Relaxed structures from a DFT study of interstitial H in amorphous In-Ga-Zn oxide (In:Ga:Zn = 2:3:1)

They can include metastable forms and reference structures, such as a clean host or a free molecule. Learned potentials proposed many of the starting structures, and made any amorphous part.

A periodic cell (Ga36HIn24O102Zn12, charge +1), relaxed in r2SCAN:
175
Lattice="13.1329 0 0 0 13.1329 0 0 0 13.1329" pbc="T T T"
O 9.58 3.853 0.208
O 3.88 1.994 0.302
Ga 9.977 2.021 0.432
Ga 5.035 9.33 0.352
In 7.44 3.724 0.528
In 7.558 7.178 0.549
O 12.468 9.094 0.473
Ga 3.972 12.327 0.522
O 10.309 11.467 0.631
O 0.344 0.05 0.682
Ga 7.126 0.045 0.883
O 11.842 5.319 0.884
Ga 12.788 1.695 0.971
O 3.652 5.159 0.986
In 8.236 10.337 0.984
Zn 2.742 6.849 1.146
O 8.246 1.545 1.164
In 12.622 7.252 1.197
O 4.93 10.99 1.307
O 6.593 8.908 1.353
O 2.024 10.621 1.417
O 0.86 2.997 1.465
O 9.347 6.766 1.607
Ga 10.049 5.004 1.716
O 3.847 8.421 1.677
O 11.113 1.525 1.889
O 5.844 3.213 1.877
O 3.326 0.03 2.037
Ga 4.407 1.635 2.029
O 6.191 6.36 2.138
O 1.05 6.255 2.215
O 7.599 11.873 2.205
Ga 10.916 11.301 2.347
O 5.968 0.661 2.419
In 1.286 12.357 2.417
O 8.352 4.305 2.481
Zn 13.063 4.489 2.459
Ga 2.916 9.692 2.712
In 4.608 4.7 2.802
O 9.546 9.976 2.774
O 12.622 11.007 2.85
Zn 5.422 7.998 2.9
Zn 9.907 8.059 3.056
In 7.293 2.285 3.181
O 11.908 7.991 3.247
In 5.605 11.762 3.199
O 3.566 2.731 3.271
O 11.132 4.836 3.286
O 1.544 8.759 3.611
O 10.123 12.435 3.599
O 0.813 0.853 3.667
Ga 10.523 1.116 3.656
In 7.58 5.894 3.673
Ga 1.806 2.375 3.768
O 3.443 6.26 3.848
Ga 1.732 6.907 3.82
Ga 12.964 9.519 3.942
O 4.17 10.273 3.883
O 0.973 3.944 4.037
Ga 8.747 11.105 4.132
O 9.055 2.084 4.151
O 5.847 4.931 4.447
Zn 11.882 6.451 4.471
O 8.801 7.379 4.455
O 6.965 10.706 4.521
O 1.828 11.671 4.452
O 11.559 2.126 4.834
O 5.727 7.909 4.805
In 10.192 3.797 4.937
O 4.686 12.665 4.9
O 6.189 2.37 5.008
O 0.6 6.422 5.15
Ga 3.437 11.367 5.386
Ga 1.324 0.062 5.459
O 8.327 4.734 5.458
In 4.488 1.423 5.591
O 2.379 1.707 5.612
In 4.618 6.234 5.624
Ga 5.965 9.549 5.604
O 12.587 9.927 5.642
Ga 1.038 4.72 5.691
O 9.614 10.662 5.717
O 11.066 5.581 5.946
Ga 6.737 3.855 6.004
Zn 9.29 6.412 6.091
In 11.534 11.507 6.308
O 10.321 0.131 6.352
O 12.922 0.195 6.479
O 2.68 4.499 6.534
O 4.363 10.111 6.454
Ga 11.482 1.673 6.632
Zn 8.851 9.24 6.613
H 9.41 0.074 6.655
O 0.094 3.593 6.864
O 2.506 12.303 6.9
O 5.685 5.038 6.98
O 10.383 3.299 7.122
O 3.482 7.183 7.067
O 6.989 9.382 7.142
Zn 1.877 2.736 7.291
O 7.437 2.63 7.432
O 9.432 7.705 7.454
Ga 3.621 8.911 7.593
O 4.71 1.339 7.681
In 11.927 4.909 7.816
O 0.51 6.282 8.018
O 1.871 9.268 8.039
Zn 1.423 11.125 8.058
Ga 8.915 3.422 8.223
In 2.596 5.681 8.304
O 12.575 11.493 8.32
O 11.608 1.391 8.43
O 8.302 5.127 8.525
Ga 12.99 0.211 8.632
Ga 6.189 1.895 8.643
O 1.395 1.409 8.726
Ga 0.776 7.967 8.707
In 3.392 0.252 8.921
In 6.251 5.522 8.89
Ga 6.593 9.025 8.896
Ga 9.013 6.785 8.98
O 4.742 8.928 9.081
O 10.803 5.923 9.188
O 2.434 3.779 9.307
O 7.18 7.345 9.39
O 5.853 3.533 9.476
O 12.487 8.696 9.588
O 4.315 5.845 9.669
O 4.685 11.915 9.803
O 2.006 12.017 9.774
O 7.011 0.681 9.866
O 9.273 2.711 9.897
O 1.943 7.071 10.025
O 7.522 10.176 10.044
Zn 12.198 10.657 10.036
Ga 1.094 2.741 10.123
O 12.516 3.541 10.15
Ga 4.132 3.673 10.104
Ga 11.437 7.317 10.196
O 4.165 1.731 10.417
In 11.177 1.858 10.444
O 9.704 7.895 10.371
O 12.505 0.228 10.501
In 3.897 7.851 10.651
Ga 3.419 11.021 10.832
Ga 8.056 1.768 10.918
Ga 8.939 9.429 10.989
O 10.337 10.701 11.038
In 6.349 11.766 11.023
O 2.572 9.434 11.169
Ga 1.091 6.501 11.545
O 12.355 6.509 11.55
O 1.471 1.963 11.722
O 0.014 10.982 11.733
O 5.068 10.168 11.839
In 0.983 12.963 11.761
O 9.579 1.051 11.868
O 4.17 4.114 11.87
Ga 5.051 1.728 12.027
Zn 9.672 12.273 12.03
O 6.795 2.463 12.069
In 12.211 4.412 12.138
O 1.185 4.759 12.075
O 2.835 12.085 12.28
O 4.723 7.379 12.472
O 11.739 2.389 12.648
O 7.808 11.944 12.581
Ga 4.933 5.549 12.737
O 6.792 5.48 12.695
O 8.564 8.865 12.7
Zn 11.513 10.395 12.682
O 5.54 0.037 12.784
In 1.274 9.688 12.81
O 1.481 7.55 12.993
In 2.408 3.413 13.09

A periodic cell (Ga36HIn24O102Zn12, charge +1), relaxed in HSE06:
175
Lattice="13.1329 0 0 0 13.1329 0 0 0 13.1329" pbc="T T T"
O 9.571 3.845 0.216
O 3.91 2.036 0.302
Ga 9.962 2.018 0.43
O 12.469 9.057 0.429
Ga 5.025 9.336 0.354
In 7.443 3.732 0.536
Ga 3.97 12.335 0.514
In 7.567 7.184 0.564
O 10.296 11.448 0.639
O 0.336 0.061 0.688
Ga 7.11 0.053 0.871
O 11.843 5.336 0.872
Ga 12.768 1.699 0.968
O 3.671 5.171 0.997
In 8.226 10.344 0.979
Zn 2.741 6.851 1.136
O 8.231 1.542 1.155
In 12.626 7.249 1.209
O 6.588 8.917 1.332
O 4.884 10.987 1.32
O 0.826 3.021 1.408
O 1.993 10.617 1.41
O 9.367 6.773 1.572
Ga 10.055 5.011 1.704
O 3.844 8.427 1.674
O 11.093 1.503 1.884
O 5.864 3.231 1.892
O 3.302 0.052 2.004
Ga 4.395 1.637 2.027
O 6.21 6.384 2.149
O 1.051 6.269 2.223
O 7.548 11.87 2.155
O 5.95 0.67 2.429
Ga 10.885 11.305 2.359
In 1.281 12.366 2.408
O 8.366 4.319 2.469
Zn 13.084 4.482 2.457
Ga 2.916 9.708 2.696
In 4.604 4.701 2.808
O 9.521 9.985 2.794
O 12.595 11.009 2.836
Zn 5.429 8.011 2.9
Zn 9.903 8.058 3.031
In 7.263 2.276 3.186
O 3.555 2.758 3.232
O 11.906 7.997 3.238
In 5.615 11.757 3.19
O 11.138 4.82 3.273
Ga 10.484 1.115 3.644
O 1.546 8.769 3.604
O 10.082 12.432 3.608
O 0.845 0.856 3.676
In 7.582 5.867 3.66
Ga 1.846 2.365 3.82
Ga 1.742 6.923 3.822
O 3.445 6.262 3.865
Ga 12.965 9.531 3.928
O 4.176 10.275 3.869
O 0.985 3.923 4.04
O 9.028 2.097 4.128
Ga 8.775 11.079 4.198
O 5.845 4.943 4.439
Zn 11.895 6.434 4.443
O 8.8 7.345 4.41
O 1.833 11.666 4.417
O 6.982 10.731 4.538
O 11.512 2.103 4.84
O 5.735 7.94 4.81
In 10.182 3.793 4.927
O 4.693 12.645 4.891
O 6.158 2.381 5.018
O 0.605 6.41 5.133
Ga 3.432 11.353 5.364
Ga 1.333 0.044 5.456
O 8.327 4.722 5.453
In 4.521 1.365 5.646
O 2.419 1.691 5.62
In 4.65 6.268 5.613
Ga 5.972 9.572 5.616
O 12.586 9.946 5.622
Ga 1.055 4.718 5.681
O 9.639 10.658 5.774
O 11.052 5.581 5.917
Ga 6.736 3.859 6.004
Zn 9.287 6.429 6.056
In 11.564 11.507 6.341
O 10.317 0.103 6.393
O 4.352 10.096 6.441
O 12.927 0.191 6.474
O 2.673 4.484 6.55
Ga 11.455 1.659 6.637
H 9.427 0.036 6.739
Zn 8.844 9.277 6.704
O 0.093 3.616 6.855
O 2.499 12.283 6.855
O 5.711 5.073 6.962
O 10.38 3.297 7.112
O 3.491 7.174 7.058
O 6.975 9.422 7.168
Zn 1.867 2.735 7.291
O 7.434 2.639 7.437
O 9.399 7.69 7.45
Ga 3.62 8.899 7.587
O 4.728 1.298 7.715
In 11.927 4.943 7.76
O 0.521 6.29 8.005
O 1.875 9.259 8.039
Zn 1.453 11.128 8.055
Ga 8.921 3.42 8.225
In 2.594 5.677 8.292
O 12.597 11.503 8.332
O 11.621 1.395 8.432
Ga 13.004 0.221 8.637
O 8.294 5.108 8.571
O 1.411 1.407 8.729
Ga 6.202 1.9 8.654
Ga 0.777 7.966 8.706
In 6.243 5.517 8.88
Ga 6.578 9.016 8.911
In 3.413 0.272 8.987
Ga 9.005 6.77 8.976
O 10.81 5.927 9.142
O 4.729 8.917 9.085
O 2.428 3.786 9.318
O 7.168 7.334 9.37
O 5.828 3.54 9.455
O 4.306 5.847 9.645
O 12.479 8.68 9.581
O 4.699 11.92 9.831
O 2.036 12.017 9.763
O 7.021 0.697 9.87
O 9.287 2.689 9.888
O 1.935 7.07 10.025
Zn 12.203 10.643 10.039
Ga 1.101 2.733 10.131
Ga 4.122 3.692 10.111
O 7.522 10.152 10.057
O 12.528 3.516 10.191
Ga 11.434 7.295 10.183
O 4.171 1.748 10.436
In 11.187 1.86 10.444
O 9.7 7.872 10.369
O 12.529 0.249 10.502
In 3.875 7.839 10.643
Ga 3.426 11.021 10.847
Ga 8.071 1.768 10.924
Ga 8.947 9.41 10.997
O 10.338 10.685 11.039
In 6.357 11.744 11.026
O 2.582 9.436 11.187
Ga 1.085 6.493 11.541
O 12.359 6.471 11.514
O 1.492 1.953 11.722
O 0.017 10.985 11.739
In 0.978 12.966 11.78
O 9.586 1.044 11.867
O 4.162 4.147 11.867
O 5.065 10.19 11.856
Ga 5.072 1.74 12.032
Zn 9.663 12.261 12.029
O 6.809 2.479 12.065
O 1.199 4.76 12.084
In 12.245 4.395 12.16
O 2.834 12.104 12.273
O 4.707 7.382 12.452
O 7.801 11.946 12.56
O 11.723 2.391 12.654
O 6.792 5.493 12.725
Ga 4.936 5.562 12.746
O 8.563 8.87 12.709
Zn 11.515 10.395 12.694
O 5.54 0.048 12.795
In 1.264 9.675 12.805
O 1.478 7.543 12.984
In 2.412 3.406 13.082

A periodic cell (Ga36HIn24O102Zn12, charge +1), relaxed in r2SCAN:
175
Lattice="13.1329 0 0 0 13.1329 0 0 0 13.1329" pbc="T T T"
O 3.842 1.972 0.311
O 9.553 3.734 0.264
Ga 9.939 1.894 0.423
Ga 5.034 9.332 0.37
In 7.418 3.674 0.544
In 7.492 7.15 0.541
O 0.473 0.066 0.623
O 10.271 11.527 0.648
Ga 3.946 12.323 0.571
Ga 12.805 1.668 0.799
O 11.767 5.299 0.824
Ga 7.082 0.005 0.858
O 12.614 9.222 0.945
O 3.603 5.144 0.973
In 8.273 10.297 1.019
In 12.591 7.191 1.089
O 8.213 1.487 1.178
Zn 2.705 6.838 1.157
O 0.757 3.026 1.382
O 6.553 8.871 1.365
O 4.853 10.953 1.352
O 2.031 10.711 1.462
O 11.158 1.05 1.625
O 9.259 6.658 1.582
Ga 10.009 4.934 1.714
O 3.801 8.419 1.652
O 5.804 3.204 1.875
Ga 4.397 1.656 2.046
O 3.32 0.051 2.078
O 6.14 6.32 2.144
O 7.494 11.835 2.122
Ga 11.012 12.342 2.12
O 0.99 6.219 2.188
O 5.935 0.655 2.449
O 8.317 4.227 2.525
Zn 13.037 4.455 2.474
In 1.313 12.453 2.454
Ga 2.914 9.708 2.702
O 9.375 9.795 2.735
O 12.511 11.398 2.661
In 4.572 4.718 2.796
Zn 5.382 7.969 2.908
Zn 9.789 7.967 2.998
In 7.257 2.247 3.181
O 3.533 2.782 3.249
O 11.79 7.934 3.157
Ga 12.731 9.597 3.191
In 5.645 11.718 3.222
O 11.126 4.79 3.257
O 1.39 8.815 3.391
O 9.893 12.412 3.607
In 7.539 5.845 3.684
O 0.902 0.871 3.789
O 3.379 6.334 3.821
Ga 1.65 6.982 3.763
Ga 1.853 2.409 3.902
O 4.15 10.24 3.911
O 0.947 3.946 4.073
Ga 8.85 10.864 4.127
O 8.903 2.108 4.338
O 5.792 4.918 4.457
Zn 11.846 6.476 4.459
O 8.781 7.293 4.477
Ga 10.077 0.788 4.632
O 7.022 10.664 4.559
O 1.808 11.636 4.566
O 5.703 7.87 4.812
O 11.462 2.067 4.914
In 10.199 3.779 4.929
O 4.693 12.625 4.907
O 6.152 2.379 5.015
O 0.569 6.474 5.127
O 12.694 10.218 5.12
H 0.464 10.622 5.078
Ga 3.47 11.327 5.421
Ga 1.398 0.086 5.549
O 8.32 4.708 5.482
In 4.549 6.191 5.625
Ga 6.015 9.493 5.612
In 4.548 1.357 5.659
O 2.455 1.732 5.702
Ga 1.036 4.788 5.702
O 9.798 10.454 5.691
O 11.077 5.556 5.932
Ga 6.736 3.835 6.023
Zn 9.273 6.362 6.116
O 10.333 0.12 6.333
In 11.526 11.541 6.333
O 2.708 4.577 6.494
O 4.425 10.096 6.479
O 13.012 0.191 6.582
Ga 11.512 1.663 6.726
Zn 8.889 9.182 6.678
O 0.147 3.619 6.888
O 5.678 5.024 6.988
O 2.571 12.289 6.969
O 3.504 7.19 7.101
O 10.424 3.307 7.19
O 7.032 9.318 7.158
Zn 1.91 2.776 7.333
O 7.447 2.622 7.446
O 9.483 7.634 7.497
Ga 3.656 8.912 7.612
O 4.741 1.302 7.728
In 11.926 4.894 7.828
O 0.525 6.28 8.006
O 1.88 9.266 8.001
Zn 1.461 11.12 8.134
Ga 8.931 3.388 8.251
In 2.617 5.683 8.314
O 12.578 11.415 8.316
O 11.614 1.329 8.496
O 8.312 5.089 8.567
Ga 13.014 0.161 8.656
Ga 6.23 1.865 8.653
Ga 0.797 7.962 8.7
O 1.404 1.381 8.762
In 6.258 5.485 8.895
Ga 6.625 8.987 8.916
In 3.404 0.231 8.951
Ga 9.024 6.736 9.024
O 4.768 8.928 9.105
O 10.835 5.881 9.25
O 2.449 3.748 9.262
O 7.186 7.305 9.422
O 5.856 3.495 9.492
O 12.495 8.689 9.559
O 4.323 5.822 9.681
O 4.695 11.885 9.809
O 2.011 11.993 9.827
O 7.009 0.645 9.88
O 9.272 2.681 9.929
O 1.96 7.078 10.016
O 7.564 10.143 10.044
Ga 1.095 2.734 10.117
O 12.52 3.532 10.124
Ga 4.134 3.628 10.105
Zn 12.167 10.637 10.102
Ga 11.45 7.324 10.193
O 4.13 1.7 10.447
O 9.712 7.861 10.396
O 12.495 0.123 10.524
In 11.182 1.816 10.475
In 3.936 7.821 10.656
Ga 8.052 1.728 10.935
Ga 3.484 10.97 10.871
Ga 8.958 9.394 11.032
In 6.382 11.741 10.996
O 10.398 10.604 11.141
O 2.598 9.399 11.193
Ga 1.106 6.526 11.533
O 12.363 6.593 11.61
O 1.429 1.959 11.726
In 1.03 12.912 11.722
O 5.095 10.136 11.841
O 0.007 10.884 11.817
O 9.569 0.986 11.856
O 4.139 4.083 11.865
O 1.188 4.777 12.03
Zn 9.67 12.203 12.001
Ga 5.028 1.697 12.05
O 6.778 2.414 12.082
In 12.216 4.424 12.095
O 2.851 12.02 12.303
O 4.719 7.336 12.482
O 7.802 11.918 12.539
O 11.701 2.412 12.583
O 6.767 5.424 12.703
Ga 4.91 5.507 12.739
O 8.536 8.821 12.719
O 5.506 0.004 12.805
In 1.368 9.717 12.879
O 1.427 7.574 13.003
Zn 11.611 10.437 12.955
In 2.381 3.41 13.094

A periodic cell (Ga36HIn24O102Zn12, charge +1), relaxed in HSE06:
175
Lattice="13.1329 0 0 0 13.1329 0 0 0 13.1329" pbc="T T T"
O 3.879 2.001 0.316
O 9.563 3.716 0.282
Ga 9.944 1.875 0.434
Ga 5.026 9.328 0.37
O 0.464 0.044 0.638
In 7.435 3.673 0.555
In 7.518 7.152 0.551
O 10.266 11.505 0.643
Ga 3.955 12.322 0.558
O 12.557 9.128 0.682
Ga 12.799 1.643 0.819
O 11.797 5.297 0.832
Ga 7.079 0.009 0.857
O 3.635 5.144 0.989
In 8.269 10.302 1.023
Zn 2.721 6.83 1.144
In 12.609 7.185 1.094
O 8.208 1.481 1.177
O 6.557 8.872 1.34
O 0.757 3.01 1.364
O 1.989 10.665 1.438
O 4.822 10.944 1.362
O 9.304 6.666 1.537
O 11.156 1.002 1.627
Ga 10.027 4.937 1.703
O 3.814 8.409 1.665
O 5.835 3.211 1.895
Ga 4.395 1.646 2.047
O 3.308 0.049 2.051
O 7.464 11.828 2.105
Ga 11.022 12.284 2.121
O 1 6.24 2.203
O 6.173 6.334 2.154
In 1.315 12.42 2.442
O 5.927 0.655 2.463
O 8.344 4.231 2.519
Zn 13.066 4.446 2.464
Ga 2.918 9.709 2.678
O 12.511 11.314 2.678
In 4.582 4.711 2.804
O 9.335 9.802 2.753
Zn 5.419 7.982 2.902
Zn 9.806 7.981 2.961
In 7.238 2.239 3.193
O 3.531 2.787 3.218
O 11.819 7.993 3.173
In 5.637 11.719 3.219
O 11.133 4.792 3.254
O 1.412 8.82 3.445
Ga 12.769 9.606 3.414
O 9.909 12.401 3.615
In 7.553 5.813 3.669
O 0.927 0.85 3.774
O 3.388 6.318 3.848
Ga 1.672 6.979 3.779
Ga 1.874 2.389 3.898
O 4.134 10.262 3.897
O 0.959 3.919 4.066
Ga 8.856 10.869 4.155
O 8.889 2.101 4.321
Zn 11.855 6.45 4.417
O 8.8 7.254 4.412
O 5.798 4.937 4.451
Ga 10.073 0.793 4.621
O 7.026 10.7 4.579
O 1.788 11.626 4.565
O 5.715 7.918 4.816
O 11.434 2.081 4.914
In 10.179 3.785 4.916
O 4.686 12.621 4.905
O 6.122 2.395 5.026
O 0.567 6.444 5.11
O 12.746 10.271 5.243
H 0.5 10.71 5.162
Ga 3.457 11.326 5.412
Ga 1.397 0.087 5.546
O 8.317 4.702 5.481
In 4.601 6.245 5.612
Ga 6.013 9.533 5.629
In 4.561 1.328 5.693
O 2.472 1.719 5.689
Ga 1.038 4.762 5.688
O 9.815 10.477 5.722
O 11.055 5.569 5.903
Ga 6.732 3.842 6.028
Zn 9.267 6.394 6.079
O 10.321 0.146 6.33
In 11.513 11.591 6.393
O 2.673 4.535 6.527
O 4.397 10.083 6.469
O 13.009 0.208 6.578
Ga 11.494 1.696 6.729
Zn 8.878 9.252 6.751
O 0.111 3.622 6.872
O 2.562 12.287 6.948
O 5.7 5.066 6.971
O 3.496 7.178 7.08
O 10.409 3.327 7.183
O 7.014 9.38 7.184
Zn 1.883 2.772 7.33
O 7.437 2.638 7.456
O 9.428 7.647 7.48
Ga 3.638 8.897 7.606
O 4.753 1.268 7.746
In 11.914 4.938 7.765
O 0.526 6.285 7.995
O 1.869 9.258 8.003
Zn 1.474 11.124 8.132
Ga 8.927 3.398 8.258
In 2.608 5.676 8.302
O 12.58 11.446 8.323
O 11.604 1.337 8.49
O 8.294 5.084 8.609
Ga 13.019 0.194 8.658
Ga 6.229 1.872 8.665
Ga 0.789 7.956 8.704
O 1.417 1.393 8.759
In 6.242 5.488 8.889
Ga 6.597 8.988 8.926
In 3.418 0.238 8.987
Ga 9.008 6.738 9.009
O 4.742 8.909 9.103
O 10.827 5.9 9.185
O 2.436 3.763 9.295
O 7.168 7.306 9.396
O 5.825 3.508 9.469
O 12.482 8.668 9.562
O 4.309 5.831 9.661
O 4.702 11.885 9.83
O 2.03 12.002 9.815
O 7.013 0.663 9.888
O 9.28 2.672 9.923
O 1.947 7.07 10.013
Ga 1.102 2.723 10.138
Ga 4.121 3.644 10.115
O 7.547 10.126 10.057
Zn 12.171 10.621 10.082
O 12.53 3.503 10.176
Ga 11.441 7.293 10.19
O 9.705 7.843 10.392
O 12.527 0.181 10.517
O 4.145 1.712 10.456
In 11.186 1.828 10.475
In 3.903 7.812 10.654
Ga 8.064 1.733 10.939
Ga 3.478 10.976 10.887
Ga 8.95 9.377 11.028
In 6.378 11.724 11.005
O 10.371 10.611 11.104
O 2.597 9.406 11.204
Ga 1.102 6.489 11.526
O 12.369 6.517 11.56
O 1.46 1.941 11.735
In 1.024 12.91 11.734
O 0.007 10.924 11.779
O 9.575 0.989 11.856
O 4.145 4.104 11.868
O 5.086 10.156 11.859
Zn 9.65 12.204 12.004
Ga 5.049 1.706 12.052
O 6.793 2.43 12.082
In 12.251 4.386 12.13
O 1.205 4.754 12.053
O 2.859 12.055 12.292
O 4.71 7.334 12.462
O 7.789 11.921 12.534
O 11.7 2.394 12.61
O 6.778 5.431 12.736
Ga 4.924 5.514 12.748
O 8.539 8.832 12.723
O 5.512 0.017 12.818
In 1.304 9.681 12.843
Zn 11.554 10.404 12.858
O 1.458 7.536 12.98
In 2.396 3.391 13.093

A periodic cell (Ga36HIn24O102Zn12, charge +1), relaxed in r2SCAN:
175
Lattice="13.1329 0 0 0 13.1329 0 0 0 13.1329" pbc="T T T"
In 2.401 3.411 -0.001
O 9.545 3.729 0.238
O 3.855 1.961 0.305
Ga 5.027 9.32 0.335
Ga 9.975 1.886 0.425
In 7.535 7.155 0.548
Ga 3.932 12.336 0.541
O 0.464 0.057 0.645
In 7.419 3.647 0.551
O 12.533 9.122 0.554
O 10.277 11.548 0.685
O 11.741 5.376 0.839
Ga 12.814 1.667 0.877
Ga 7.096 13.129 0.851
O 3.654 5.147 0.986
In 8.279 10.291 1
O 8.238 1.469 1.169
Zn 2.736 6.822 1.167
In 12.613 7.238 1.227
O 6.561 8.881 1.318
O 4.827 10.948 1.317
O 0.785 3.028 1.446
O 1.989 10.696 1.411
O 11.163 1.012 1.66
Ga 10.026 4.863 1.707
O 3.825 8.414 1.655
O 9.179 6.58 1.808
O 5.823 3.182 1.883
Ga 4.418 1.667 2.041
O 3.346 0.042 2.079
O 6.186 6.327 2.133
O 7.506 11.828 2.126
O 1.027 6.206 2.229
Ga 11.03 12.302 2.193
O 5.953 0.654 2.438
Zn 12.995 4.464 2.531
In 1.32 12.441 2.464
O 8.318 4.117 2.569
Ga 2.925 9.73 2.644
O 9.298 9.741 2.726
In 4.645 4.721 2.808
O 12.517 11.339 2.843
Zn 5.423 7.985 2.857
O 11.102 4.388 3.133
Zn 9.901 7.981 3.126
In 7.315 2.196 3.198
O 3.537 2.817 3.211
O 11.879 8.018 3.186
In 5.592 11.755 3.186
O 1.45 8.825 3.422
In 7.65 5.872 3.617
Ga 12.838 9.649 3.576
O 0.885 0.926 3.743
O 9.937 12.362 3.719
O 3.442 6.29 3.832
Ga 1.731 6.983 3.767
Ga 1.855 2.454 3.852
O 4.108 10.298 3.893
O 0.911 3.964 4.134
Ga 8.756 10.862 4.07
O 8.884 1.926 4.481
O 5.898 4.988 4.453
O 6.937 10.729 4.533
O 1.746 11.694 4.544
O 8.754 7.386 4.601
In 10.171 3.668 4.818
O 5.688 7.96 4.754
Ga 10.107 0.655 4.869
O 4.66 12.659 4.894
O 6.144 2.43 4.986
O 11.414 1.959 5.062
Zn 12.143 7.446 5.218
O 0.792 6.599 5.26
O 8.405 4.694 5.426
O 12.433 9.472 5.406
Ga 3.398 11.38 5.387
Ga 1.379 0.149 5.514
In 4.551 1.389 5.64
In 4.653 6.288 5.604
Ga 5.895 9.591 5.571
O 9.586 10.255 5.622
O 2.474 1.786 5.656
Ga 1.046 4.843 5.714
O 11.311 5.832 5.851
Ga 6.76 3.883 5.98
Zn 9.418 6.235 6.114
Zn 8.6 8.752 6.227
In 11.365 10.929 6.425
O 4.335 10.152 6.467
O 10.289 12.787 6.467
O 13.122 0.521 6.635
O 2.649 4.541 6.583
Ga 12.014 2.174 6.776
O 0.1 3.637 6.941
O 2.543 12.352 6.946
O 5.711 5.066 6.969
O 10.498 3.553 7.142
O 3.544 7.204 7.094
O 6.923 9.223 7.073
H 10.552 0.215 7.24
O 7.498 2.674 7.41
Zn 2.002 2.784 7.355
O 9.54 7.621 7.427
Ga 3.649 8.932 7.614
O 4.745 1.358 7.714
In 11.915 5.15 7.774
O 0.545 6.355 8.037
O 1.887 9.296 8.039
Zn 1.462 11.159 8.087
Ga 8.984 3.464 8.209
O 12.544 11.421 8.211
O 11.403 1.292 8.311
In 2.654 5.727 8.341
Ga 12.959 0.225 8.536
O 8.329 5.146 8.529
Ga 6.259 1.915 8.613
O 1.386 1.472 8.774
Ga 0.831 8.016 8.799
In 3.397 0.279 8.94
In 6.281 5.527 8.885
Ga 6.627 9.016 8.864
Ga 9.045 6.806 8.983
O 4.769 8.96 9.094
O 2.464 3.812 9.323
O 10.824 5.939 9.291
O 7.213 7.35 9.393
O 5.874 3.532 9.468
O 12.497 8.742 9.598
O 4.363 5.868 9.698
O 7.026 0.686 9.835
O 4.679 11.921 9.797
O 1.991 12.036 9.784
O 9.281 2.721 9.882
O 7.536 10.172 10.023
Ga 4.163 3.663 10.119
O 1.987 7.08 10.053
Zn 12.171 10.71 10.069
Ga 1.116 2.782 10.164
O 12.511 3.509 10.152
Ga 11.453 7.371 10.251
O 12.489 0.184 10.391
O 4.139 1.732 10.437
In 11.172 1.845 10.405
O 9.722 7.94 10.357
In 3.954 7.885 10.676
Ga 3.438 11.016 10.841
Ga 8.06 1.767 10.899
Ga 8.937 9.44 11.011
In 6.355 11.748 10.99
O 10.362 10.68 11.103
O 2.556 9.44 11.15
Ga 1.129 6.498 11.574
O 12.4 6.542 11.568
In 0.995 12.958 11.702
O 9.581 1.025 11.822
O 1.437 1.962 11.753
O 5.06 10.133 11.808
O 13.122 11.003 11.764
O 4.176 4.094 11.883
Ga 5.036 1.701 12.038
O 1.193 4.739 12.047
Zn 9.656 12.253 12.03
O 6.788 2.417 12.067
In 12.208 4.424 12.138
O 2.849 12.095 12.259
O 4.768 7.36 12.479
O 7.798 11.902 12.531
O 11.721 2.402 12.632
O 6.806 5.425 12.717
Ga 4.945 5.525 12.743
O 8.585 8.807 12.707
O 5.521 0.005 12.79
In 1.283 9.704 12.814
Zn 11.534 10.453 12.847
O 1.509 7.557 13.009
